Relaxed point defects in SbAsS3 (Pnma)

Each is one defect in a periodic cell, named by the atoms that it adds and removes. Nearby atoms may have rearranged, and its site needn't be the most stable one. Unless it was free, the lattice is the bulk crystal's, which may come from another functional.

Ni in place of one Sb atom (As12NiS36Sb11, charge -1), loosely relaxed in r2SCAN+rVV10:
60
Lattice="0 -11.1324 0 -11.2783 0 0 0 0 -11.3016" pbc="T T T"
Sb -9.4 -6.563 -11.166
Sb -9.4 -2.818 -11.189
S -3.967 -10.209 -10.643
S -4.368 -6.524 -10.59
S -4.35 -2.805 -10.583
Ni -10.124 -10.243 -10.488
As -5.945 -4.672 -10.001
As -6.516 -8.487 -9.941
S -10.643 -8.214 -9.869
S -10.457 -4.677 -9.904
S -10.637 -1.145 -9.923
As -6.56 -0.816 -9.895
S -8.185 -10.236 -9.372
S -7.673 -6.612 -9.205
S -7.702 -2.709 -9.213
S -2.006 -10.185 -7.886
S -1.993 -6.495 -7.891
S -2.003 -2.742 -7.888
S -4.898 -8.333 -7.135
As -0.499 -8.324 -7.102
S -4.877 -4.634 -7.142
As -0.428 -4.639 -7.103
S -4.892 -0.936 -7.122
As -0.521 -0.943 -7.115
S -9.954 -6.463 -6.376
S -9.943 -2.773 -6.372
S -9.924 -10.177 -6.26
Sb -3.69 -10.198 -5.975
Sb -3.654 -6.492 -5.963
Sb -3.651 -2.78 -5.948
Sb -7.58 -8.31 -5.425
Sb -7.615 -4.584 -5.389
Sb -7.579 -0.871 -5.43
S -1.326 -8.296 -4.998
S -1.306 -4.615 -5.018
S -1.338 -0.925 -5.015
S -6.354 -10.153 -4.251
As -10.811 -6.486 -4.266
As -10.787 -2.761 -4.267
As -10.697 -10.179 -4.158
S -6.363 -6.444 -4.24
S -6.358 -2.727 -4.244
S -9.24 -8.305 -3.475
S -9.252 -4.602 -3.47
S -9.232 -0.9 -3.478
S -3.588 -4.687 -2.282
S -3.364 -8.418 -2.171
S -3.369 -0.899 -2.139
S -0.642 -6.513 -1.476
S -0.675 -2.808 -1.466
As -4.751 -10.207 -1.429
As -5.163 -6.545 -1.416
As -5.181 -2.709 -1.376
S -0.381 -10.229 -0.806
S -6.974 -8.368 -0.8
S -6.824 -4.669 -0.804
S -6.941 -0.953 -0.784
Sb -1.973 -4.672 -0.41
Sb -1.912 -8.302 -0.06
Sb -1.894 -1.01 -0.034

Ni in place of one Sb atom (As12NiS36Sb11, charge +1), loosely relaxed in r2SCAN+rVV10:
60
Lattice="0 -11.1324 0 -11.2783 0 0 0 0 -11.3016" pbc="T T T"
S -4.107 -10.176 -10.636
Ni -10.483 -10.108 -10.645
S -4.495 -6.587 -10.509
S -4.4 -2.694 -10.524
S -10.378 -4.565 -10.123
As -6.239 -8.116 -9.984
As -6.086 -1.139 -9.995
S -10.671 -1.027 -9.983
S -10.406 -8.089 -9.932
As -6.286 -4.584 -9.915
S -7.729 -6.351 -9.268
S -7.738 -2.696 -9.299
S -9.036 -9.399 -9.194
S -1.956 -10.452 -7.911
S -1.962 -6.36 -7.935
S -2.009 -2.831 -7.883
S -4.764 -8.402 -7.159
As -0.485 -4.747 -7.174
As -0.558 -1.046 -7.162
S -4.994 -4.696 -7.129
S -4.96 -1.039 -7.119
As -0.288 -8.494 -6.927
S -9.949 -6.623 -6.309
S -9.705 -2.827 -6.276
S -9.973 -10.176 -6.164
Sb -3.607 -10.286 -5.988
Sb -3.591 -6.531 -6.006
Sb -3.754 -2.869 -5.979
Sb -7.461 -8.382 -5.257
Sb -7.606 -4.687 -5.328
Sb -7.584 -0.929 -5.341
S -1.444 -8.408 -5.05
S -1.187 -4.614 -5.018
S -1.245 -1.076 -4.985
As -10.864 -2.81 -4.376
S -6.186 -10.228 -4.192
As -10.679 -6.513 -4.151
S -6.186 -6.534 -4.172
S -6.412 -2.804 -4.171
As -10.634 -10.242 -4.003
S -9.18 -8.368 -3.357
S -9.214 -4.861 -3.383
S -9.177 -0.789 -3.365
S -3.502 -8.167 -2.221
S -3.472 -0.938 -2.158
S -3.528 -4.63 -1.983
As -5.164 -6.558 -1.477
As -4.987 -2.894 -1.461
S -0.676 -2.756 -1.477
As -5.045 -10.412 -1.414
S -0.549 -6.515 -1.328
S -0.64 -10.174 -0.967
S -6.973 -8.292 -0.781
S -6.938 -4.551 -0.786
S -6.848 -0.772 -0.763
Sb -9.192 -6.426 -0.204
Sb -2.303 -8.38 -0.1
Sb -1.541 -4.659 -0.126
Sb -9.442 -2.606 -0.085
Sb -1.905 -1 -0.043

Ni in place of one Sb atom (As12NiS36Sb11, charge +3), relaxed in r2SCAN+rVV10:
60
Lattice="0 -11.1324 0 -11.2783 0 0 0 0 -11.3016" pbc="T T T"
Sb -1.541 -4.685 -11.289
Ni -8.607 -10.257 -10.889
Sb -9.004 -6.484 -10.899
Sb -8.986 -2.848 -10.783
S -4.324 -10.251 -10.586
S -4.457 -6.484 -10.479
S -4.41 -2.95 -10.489
S -10.473 -0.148 -10.285
S -10.48 -9.24 -10.173
S -10.461 -4.723 -9.784
As -6.172 -8.415 -9.563
As -5.836 -4.652 -9.628
As -6.117 -0.903 -9.573
S -7.588 -10.275 -8.88
S -7.698 -6.798 -8.806
S -7.59 -2.628 -8.757
S -1.953 -6.392 -8.093
S -1.977 -2.768 -8.098
S -2.043 -10.17 -8.024
S -4.998 -4.622 -7.368
As -0.471 -8.388 -7.221
As -0.527 -0.906 -7.239
S -4.926 -8.315 -7.138
As -0.423 -4.635 -7.131
S -4.947 -0.875 -7.127
S -10.03 -10.153 -6.393
S -10.002 -6.461 -6.374
S -9.99 -2.711 -6.377
Sb -3.531 -6.464 -6.182
Sb -3.556 -2.738 -6.171
Sb -3.553 -10.164 -6.007
Sb -7.566 -8.298 -5.404
Sb -7.655 -4.568 -5.443
Sb -7.564 -0.843 -5.394
S -1.494 -8.255 -5.209
S -1.528 -0.94 -5.214
S -1.333 -4.593 -5.035
As -10.843 -6.39 -4.287
S -6.416 -6.401 -4.275
As -10.837 -2.764 -4.301
S -6.398 -2.736 -4.274
As -10.645 -10.135 -4.226
S -6.331 -10.122 -4.234
S -9.272 -8.333 -3.488
S -9.377 -4.567 -3.525
S -9.276 -0.809 -3.483
S -3.749 -8.117 -2.11
S -3.619 -4.708 -2.092
S -3.737 -1.277 -2.126
S -1.239 -10.252 -1.84
As -5.044 -6.416 -1.415
As -5.03 -2.976 -1.426
S -0.586 -6.527 -1.342
S -0.57 -2.851 -1.337
As -5.421 -10.236 -1.196
S -7.61 -4.626 -0.567
S -7.238 -8.688 -0.416
S -7.26 -0.698 -0.422
Sb -1.894 -8.429 -0.318
Sb -1.91 -0.96 -0.342

Ni in place of one Sb atom (As12NiS36Sb11, charge -3), loosely relaxed in r2SCAN+rVV10:
60
Lattice="0 -11.1324 0 -11.2783 0 0 0 0 -11.3016" pbc="T T T"
Sb -9.361 -6.68 -10.826
Sb -9.355 -2.662 -10.82
S -4.154 -10.206 -10.679
S -4.334 -2.891 -10.657
S -4.316 -6.399 -10.638
As -5.948 -4.638 -10.083
S -10.782 -8.434 -9.776
S -10.413 -4.65 -9.752
S -10.796 -0.865 -9.764
As -6.271 -8.451 -9.725
As -6.274 -0.832 -9.747
Ni -9.732 -10.238 -9.066
S -7.67 -2.494 -8.952
S -7.608 -10.204 -8.881
S -7.679 -6.792 -8.945
S -1.978 -10.225 -8.014
S -2.02 -6.549 -7.915
S -2.022 -2.73 -7.941
As -0.408 -0.96 -7.379
As -0.412 -8.335 -7.293
S -4.864 -8.386 -7.091
S -4.789 -4.666 -7.1
As -0.527 -4.652 -7.081
S -4.895 -0.948 -7.125
S -9.936 -10.198 -6.617
S -9.969 -6.481 -6.419
S -9.955 -2.8 -6.427
Sb -3.568 -10.239 -6.041
Sb -3.575 -6.529 -5.909
Sb -3.605 -2.787 -5.944
Sb -7.489 -4.608 -5.461
Sb -7.656 -0.881 -5.498
Sb -7.617 -8.32 -5.44
S -1.467 -4.633 -5.058
S -1.285 -8.451 -5.001
S -1.233 -0.845 -4.968
As -11.097 -10.219 -4.464
S -6.243 -6.446 -4.329
As -10.678 -2.688 -4.272
S -6.285 -2.741 -4.348
S -6.463 -10.191 -4.247
As -10.603 -6.503 -4.23
S -9.178 -8.154 -3.49
S -9.152 -4.639 -3.54
S -9.214 -1.063 -3.532
S -3.559 -4.625 -2.279
S -3.601 -8.127 -2.241
S -3.611 -1.142 -2.239
S -0.825 -10.181 -1.485
As -5.072 -6.559 -1.474
As -5.039 -2.77 -1.519
S -0.58 -6.468 -1.399
S -0.586 -2.751 -1.392
As -5.361 -10.228 -1.255
S -6.927 -8.472 -0.637
S -7.139 -4.632 -0.611
S -6.942 -0.786 -0.649
Sb -1.901 -4.611 -0.354
Sb -1.95 -8.324 -0.261
Sb -1.96 -0.884 -0.265

Ni in place of one Sb atom (As12NiS36Sb11, charge -2, atomic moments summing to 0.9 μB), loosely relaxed in r2SCAN+rVV10:
60
Lattice="0 -11.1324 0 -11.2783 0 0 0 0 -11.3016" pbc="T T T"
Sb -9.361 -6.68 -10.858
Sb -9.316 -2.662 -10.838
S -4.185 -10.225 -10.678
S -4.313 -6.437 -10.657
S -4.336 -2.937 -10.66
As -5.949 -4.668 -10.072
S -10.872 -8.356 -9.762
S -10.417 -4.661 -9.78
S -10.731 -0.861 -9.792
As -6.224 -0.917 -9.76
As -6.274 -8.455 -9.738
Ni -9.666 -10.113 -9.199
S -7.717 -6.825 -8.959
S -7.637 -2.574 -8.957
S -7.527 -10.286 -8.832
S -1.996 -10.195 -7.989
S -2.028 -6.573 -7.909
S -2.005 -2.667 -7.937
As -0.484 -8.292 -7.261
As -0.454 -0.96 -7.309
S -4.901 -8.355 -7.081
S -4.764 -4.647 -7.103
S -4.923 -0.936 -7.11
As -0.473 -4.643 -7.038
S -9.91 -10.168 -6.508
S -9.976 -6.432 -6.417
S -9.967 -2.811 -6.419
Sb -3.613 -10.213 -6.034
Sb -3.573 -6.507 -5.901
Sb -3.589 -2.764 -5.941
Sb -7.477 -4.584 -5.461
Sb -7.648 -0.877 -5.47
Sb -7.608 -8.29 -5.426
S -1.281 -8.417 -4.972
S -1.46 -4.618 -5.048
S -1.234 -0.832 -4.984
As -11.057 -10.18 -4.47
S -6.234 -6.411 -4.324
S -6.252 -2.735 -4.343
S -6.475 -10.166 -4.243
As -10.607 -6.462 -4.219
As -10.641 -2.713 -4.239
S -9.186 -8.112 -3.487
S -9.148 -4.61 -3.525
S -9.199 -1.076 -3.506
S -3.622 -8.14 -2.308
S -3.581 -4.666 -2.266
S -3.594 -1.186 -2.26
S -0.854 -10.207 -1.524
As -5.051 -6.544 -1.504
As -5.034 -2.795 -1.529
S -0.589 -6.481 -1.444
S -0.573 -2.778 -1.395
As -5.413 -10.243 -1.24
S -6.976 -8.521 -0.623
S -7.144 -4.665 -0.603
S -6.957 -0.828 -0.638
Sb -2.016 -8.341 -0.351
Sb -1.865 -4.645 -0.34
Sb -1.971 -0.916 -0.302

Ni in place of one Sb atom (As12NiS36Sb11, atomic moments summing to 0.8 μB), loosely relaxed in r2SCAN+rVV10:
60
Lattice="0 -11.1324 0 -11.2783 0 0 0 0 -11.3016" pbc="T T T"
Sb -9.444 -6.557 -11.246
Sb -9.401 -2.809 -11.205
S -3.989 -10.199 -10.631
S -4.353 -6.528 -10.591
S -4.331 -2.829 -10.571
Ni -10.174 -10.236 -10.422
As -6.502 -8.451 -9.969
As -5.947 -4.665 -10.013
S -10.435 -4.68 -9.931
S -10.644 -1.149 -9.888
As -6.522 -0.84 -9.925
S -10.628 -8.205 -9.847
S -8.144 -10.252 -9.457
S -7.725 -6.631 -9.246
S -7.694 -2.713 -9.234
S -2.007 -10.177 -7.883
S -1.986 -6.497 -7.901
S -1.995 -2.732 -7.895
S -4.915 -8.331 -7.151
S -4.893 -4.627 -7.167
As -0.516 -8.323 -7.084
As -0.418 -4.635 -7.097
S -4.91 -0.929 -7.137
As -0.528 -0.937 -7.096
S -9.951 -6.456 -6.36
S -9.944 -2.769 -6.357
S -9.91 -10.175 -6.26
Sb -3.714 -10.194 -5.987
Sb -3.665 -6.486 -5.995
Sb -3.661 -2.772 -5.977
Sb -7.581 -8.308 -5.403
Sb -7.579 -0.868 -5.401
Sb -7.611 -4.583 -5.347
S -1.335 -8.293 -4.991
S -1.307 -4.611 -5.025
S -1.346 -0.92 -5.006
As -10.81 -6.484 -4.261
As -10.795 -2.756 -4.262
As -10.687 -10.178 -4.163
S -6.343 -10.149 -4.237
S -6.348 -6.446 -4.221
S -6.343 -2.724 -4.219
S -9.245 -8.3 -3.457
S -9.237 -0.899 -3.457
S -9.261 -4.598 -3.444
S -3.547 -4.69 -2.252
S -3.368 -8.44 -2.162
S -3.375 -0.901 -2.135
As -4.787 -10.215 -1.42
As -5.137 -6.528 -1.438
S -0.663 -6.529 -1.446
S -0.682 -2.805 -1.438
As -5.152 -2.723 -1.403
S -0.368 -10.235 -0.806
S -6.936 -8.336 -0.833
S -6.804 -4.664 -0.819
S -6.909 -0.99 -0.814
Sb -1.96 -4.674 -0.348
Sb -1.948 -8.335 -0.069
Sb -1.917 -1.025 -0.041

Ni in place of one Sb atom (As12NiS36Sb11, charge +2, atomic moments summing to 0.7 μB), loosely relaxed in r2SCAN+rVV10:
60
Lattice="0 -11.1324 0 -11.2783 0 0 0 0 -11.3016" pbc="T T T"
S -4.176 -10.141 -10.662
Ni -10.589 -10.148 -10.627
S -4.439 -6.488 -10.513
S -4.446 -2.679 -10.486
S -10.345 -4.566 -10.137
S -10.394 -8.121 -9.976
As -6.055 -8.105 -10
S -10.781 -1.068 -9.984
As -6.333 -4.54 -9.872
As -6.11 -1.102 -9.941
S -7.768 -2.645 -9.256
S -9.141 -9.476 -9.22
S -7.7 -6.396 -9.214
S -1.96 -10.488 -7.927
S -1.929 -6.379 -7.919
S -2.009 -2.86 -7.885
S -4.757 -8.418 -7.164
As -0.474 -4.753 -7.154
As -0.573 -1.044 -7.167
S -4.993 -4.726 -7.138
S -4.983 -1.057 -7.142
As -0.315 -8.412 -6.921
S -9.981 -6.625 -6.3
S -9.701 -2.845 -6.269
S -9.945 -10.152 -6.214
Sb -3.617 -10.315 -6.02
Sb -3.588 -6.542 -5.996
Sb -3.764 -2.884 -6.004
Sb -7.601 -0.969 -5.353
Sb -7.595 -4.72 -5.279
Sb -7.453 -8.388 -5.236
S -1.445 -8.412 -5.037
S -1.181 -4.621 -4.999
S -1.23 -1.089 -4.974
As -10.863 -2.746 -4.379
S -6.204 -10.257 -4.208
S -6.135 -6.545 -4.154
S -6.411 -2.827 -4.168
As -10.699 -6.479 -4.125
As -10.595 -10.205 -4.048
S -9.194 -0.79 -3.383
S -9.166 -8.395 -3.341
S -9.205 -4.915 -3.334
S -3.55 -8.062 -2.31
S -3.566 -1.026 -2.159
S -3.524 -4.561 -2.008
As -5.072 -6.457 -1.548
As -4.923 -2.818 -1.466
S -0.684 -2.78 -1.455
As -5.205 -10.409 -1.378
S -0.564 -6.523 -1.319
S -0.7 -10.194 -1.025
S -6.961 -8.29 -0.749
S -7.103 -4.561 -0.73
S -6.9 -0.736 -0.735
Sb -2.306 -8.301 -0.21
Sb -8.906 -6.419 -0.19
Sb -9.454 -2.609 -0.085
Sb -1.461 -4.676 -0.025
Sb -1.918 -1.022 -0.015
